Relaxed surfaces of ZnMoO4 (C2/m)

Miller indices refer to the conventional cell with roughly a = 10.3 Å, b = 9.3 Å, c = 7.0 Å, beta = 107.0°. A slab's termination, or an adsorbate's site, needn't be the most stable one. Unless it was free, the lattice is the bulk crystal's, which may come from another functional.

A (110) slab (8 Mo, 32 O and 8 Zn atoms), relaxed in r2SCAN:
48
Lattice="6.9376 0 0 -1.5333 6.8559 0 0 0 26.5957" pbc="T T F"
O 0.644 4.133 7.513
O 0.995 0.114 7.64
O 5.897 1.842 7.568
O 4.737 4.686 7.683
O 3.042 2.409 7.842
O 2.318 6.383 7.803
Zn 1.022 2.18 7.916
Zn 4.332 6.645 8.001
Mo 4.644 3.008 8.231
Mo 0.73 5.757 8.196
O 1.153 2.264 9.901
O 0.512 5.605 9.925
O 4.926 3.02 9.951
O 3.999 6.802 9.967
Mo 1.496 2.35 11.604
Mo 3.843 6.465 11.668
O 3.084 2.967 11.921
O 5.143 5.225 11.937
Zn 5.097 3.177 11.957
Zn 0.257 5.586 11.956
O 2.283 5.762 11.974
O 1.413 0.712 12.266
O 0.281 3.498 12.353
O 5.417 1.234 12.454
O -0.013 5.622 14.142
O 5.123 3.358 14.242
O 3.991 6.144 14.329
O 3.121 1.094 14.622
Zn 5.147 1.27 14.64
Zn 0.307 3.679 14.638
O 0.261 1.631 14.658
O 2.32 3.889 14.675
Mo 1.562 0.391 14.927
Mo 3.908 4.506 14.992
O 1.405 0.054 16.629
O 0.478 3.836 16.645
O 4.892 1.251 16.671
O 4.251 4.592 16.695
Mo 4.674 1.099 18.4
Mo 0.76 3.848 18.365
Zn 1.072 0.211 18.594
Zn 4.382 4.676 18.68
O 3.086 0.473 18.793
O 2.362 4.447 18.753
O 0.667 2.17 18.913
O -0.493 5.014 19.028
O 4.41 6.742 18.956
O 4.761 2.723 19.083

A (110) slab (8 Mo, 32 O and 8 Zn atoms), relaxed in r2SCAN:
48
Lattice="6.9376 0 0 -1.5333 6.8559 0 0 0 28.3825" pbc="T T F"
O 1.321 2.747 7.23
O 5.332 0.196 7.463
Mo 1.582 2.519 8.875
Mo 3.685 6.511 9.049
O 1.357 0.797 9.243
O 3.252 2.97 9.25
O 5.049 5.277 9.332
O 2.093 5.759 9.255
Zn 0.12 5.708 9.552
Zn 5.125 3.227 9.722
O 0.253 3.546 9.779
O 5.28 1.164 10.084
O 0.019 5.687 11.589
O 5.205 3.37 11.811
Zn 0.406 3.679 11.971
Zn 5.166 1.228 12.142
O 0.36 1.628 12.067
O 2.397 3.902 12.116
O 4.133 6.125 12.201
O 3.122 1.029 12.414
Mo 1.524 0.355 12.564
Mo 3.96 4.44 12.653
O 0.508 3.951 14.011
O 5.084 1.448 14.171
O -0.389 6.801 14.211
O 4.188 4.298 14.371
Mo 0.735 3.809 15.729
Mo 4.704 1.038 15.819
O 3.107 0.364 15.968
Zn 1.062 0.165 16.24
O 0.562 2.124 16.181
O 2.299 4.347 16.266
O 4.336 6.621 16.316
Zn 4.289 4.57 16.412
O -0.51 4.879 16.571
O 4.677 2.562 16.794
O 0.949 0.229 18.298
O 4.442 4.703 18.603
Zn -0.429 5.022 18.661
Zn 4.575 2.541 18.83
O 4.872 0.596 19.14
O 2.602 2.49 19.127
O -0.353 2.972 19.05
O 1.443 5.279 19.132
Mo 1.01 1.738 19.333
Mo 3.114 5.73 19.507
O 0.897 1.197 20.919
O 3.375 5.502 21.152

A (010) slab (12 Mo, 48 O and 12 Zn atoms), relaxed in r2SCAN:
72
Lattice="7.0253 0 0 3.0283 9.845 0 0 0 30.3354" pbc="T T F"
O 3.065 4.949 7.304
O 6.989 4.896 7.304
Zn 5.027 4.923 7.827
Mo 1.514 4.923 8.215
O 5.012 3.459 9.093
O 5.042 6.386 9.093
O 1.555 3.474 9.215
O 8.499 6.371 9.215
O 3.631 1.473 10.619
Mo 5.067 2.561 10.594
Mo 4.986 7.284 10.594
O 6.423 8.372 10.619
O 6.641 1.737 10.693
Zn 1.629 2.108 10.681
Zn 8.425 7.737 10.681
O 3.412 8.108 10.693
O 1.562 0.447 11.902
O 8.492 9.398 11.902
O 1.921 3.563 11.968
O 4.926 3.593 11.984
O 5.128 6.252 11.984
O 8.133 6.282 11.968
Zn 3.513 0 12.174
Mo 0 0 12.727
Mo 1.514 4.923 12.969
Zn 5.027 4.923 13.498
O 3.704 1.32 13.727
O 6.349 8.525 13.727
O 6.683 1.358 13.762
O 7.007 4.472 13.803
O 3.046 5.373 13.803
O 3.371 8.487 13.762
Mo 3.517 2.264 15.168
Zn 6.895 2.845 15.168
O 1.903 2.994 15.168
O 4.861 3.514 15.168
O 5.192 6.331 15.168
O 8.151 6.851 15.168
Zn 3.158 7 15.168
Mo 6.536 7.581 15.168
O 7.007 4.472 16.532
O 3.046 5.373 16.532
O 3.704 1.32 16.609
O 6.683 1.358 16.574
O 3.371 8.487 16.574
O 6.349 8.525 16.609
Zn 5.027 4.923 16.837
Mo 1.514 4.923 17.367
Mo 0 0 17.608
Zn 3.513 0 18.162
O 1.562 0.447 18.433
O 1.921 3.563 18.367
O 4.926 3.593 18.352
O 5.128 6.252 18.352
O 8.133 6.282 18.367
O 8.492 9.398 18.433
O 6.641 1.737 19.643
O 3.412 8.108 19.643
O 3.631 1.473 19.716
Zn 1.629 2.108 19.655
Mo 5.067 2.561 19.742
Mo 4.986 7.284 19.742
Zn 8.425 7.737 19.655
O 6.423 8.372 19.716
O 1.555 3.474 21.121
O 8.499 6.371 21.121
O 5.012 3.459 21.242
O 5.042 6.386 21.242
Mo 1.514 4.923 22.12
Zn 5.027 4.923 22.508
O 3.065 4.949 23.031
O 6.989 4.896 23.031
